Relaxed structures: Fm-3m NaBr(100) on P42/mnm FeGa3(001)

2 cells of NaBr(100) on 1 of FeGa3(001), with [010] along [100]; the film is strained by +4.7% and +4.7% in the plane and −1.8% along its normal. The learned potential PET-MAD placed the film on the substrate, for up to three pairs of terminations. DFT then relaxed up to 6 Å on each side of the interface, with the rest of the substrate held and the rest of the film rigid, and the same atoms of each slab alone.

The strained slab of Fm-3m NaBr(100) alone (14 Br and 14 Na atoms), relaxed in r2SCAN+rVV10:
28
Lattice="6.1677 0 0 0 6.1677 0 0 0 30.72" pbc="T T F"
Br 4.96 0.626 6.613
Br 1.876 3.71 6.613
Na 1.877 0.627 6.728
Na 4.961 3.711 6.728
Na 4.958 0.626 9.546
Na 1.875 3.71 9.546
Br 1.873 0.627 9.583
Br 4.957 3.711 9.583
Na 1.872 0.627 12.467
Br 4.956 0.627 12.467
Br 1.872 3.711 12.467
Na 4.956 3.711 12.467
Br 1.872 0.627 15.361
Na 4.956 0.627 15.361
Na 1.872 3.711 15.361
Br 4.956 3.711 15.361
Na 1.872 0.627 18.254
Br 4.956 0.627 18.254
Br 1.872 3.711 18.254
Na 4.956 3.711 18.254
Br 1.87 0.625 21.14
Br 4.954 3.708 21.14
Na 4.97 0.634 21.177
Na 1.886 3.718 21.177
Na 1.877 0.628 23.992
Na 4.961 3.711 23.992
Br 4.959 0.624 24.107
Br 1.875 3.708 24.107

The interface (14 Br, 14 Fe, 42 Ga and 14 Na atoms), relaxed in r2SCAN+rVV10:
84
Lattice="6.1677 0 0 0 6.1677 0 0 0 56" pbc="T T F"
Ga 2.208 2.197 6.883
Ga 3.964 3.948 6.888
Ga 0.009 3.088 8.056
Ga 3.071 6.151 8.066
Fe 0.884 0.885 8.27
Fe 5.279 5.283 8.265
Ga 5.145 1.02 9.739
Ga 1.008 5.152 9.755
Ga 2.113 2.107 9.919
Ga 4.065 4.058 9.925
Fe 4.043 2.126 11.477
Ga 0.001 3.076 11.472
Fe 2.124 4.043 11.48
Ga 3.086 6.166 11.472
Ga 2.126 2.126 13.013
Ga 4.042 4.042 13.013
Ga 5.21 0.958 13.183
Ga 0.958 5.21 13.183
Ga 3.084 0 14.713
Fe 0.966 0.966 14.713
Ga 0 3.084 14.713
Fe 5.202 5.202 14.713
Ga 5.21 0.958 16.244
Ga 0.958 5.21 16.244
Ga 2.126 2.126 16.414
Ga 4.042 4.042 16.414
Ga 3.084 0 17.944
Fe 4.05 2.118 17.944
Ga 0 3.084 17.944
Fe 2.118 4.05 17.944
Ga 2.126 2.126 19.474
Ga 4.042 4.042 19.474
Ga 5.21 0.958 19.644
Ga 0.958 5.21 19.644
Ga 3.084 0 21.174
Fe 0.966 0.966 21.174
Ga 0 3.084 21.174
Fe 5.202 5.202 21.174
Ga 5.21 0.958 22.705
Ga 0.958 5.21 22.705
Ga 2.126 2.126 22.874
Ga 4.042 4.042 22.874
Fe 4.049 2.117 24.417
Ga 0.002 3.086 24.403
Fe 2.127 4.039 24.404
Ga 3.08 6.164 24.403
Ga 2.109 2.1 25.942
Ga 4.064 4.056 25.943
Ga 5.126 1.037 26.179
Ga 1.062 5.101 26.189
Fe 0.885 0.855 27.611
Fe 5.307 5.277 27.615
Ga 0.034 3.063 27.858
Ga 3.1 6.127 27.86
Ga 2.248 2.155 28.994
Ga 4.011 3.913 29.007
Na 5.574 0.527 31.38
Br 2.477 0.611 31.688
Br 5.478 3.617 31.685
Na 2.359 3.735 31.831
Br 5.546 0.527 34.514
Na 2.462 0.559 34.594
Br 2.433 3.637 34.632
Na 5.513 3.608 34.596
Br 2.449 0.533 37.49
Na 5.533 0.533 37.49
Na 2.449 3.617 37.49
Br 5.533 3.617 37.49
Na 2.449 0.533 40.384
Br 5.533 0.533 40.384
Br 2.449 3.617 40.384
Na 5.533 3.617 40.384
Br 2.449 0.533 43.278
Na 5.533 0.533 43.278
Na 2.449 3.617 43.278
Br 5.533 3.617 43.278
Na 2.463 0.539 46.2
Br 5.531 0.53 46.163
Br 2.447 3.614 46.163
Na 5.547 3.623 46.2
Na 5.538 0.533 49.015
Na 2.454 3.617 49.015
Br 2.452 0.53 49.13
Br 5.535 3.613 49.13
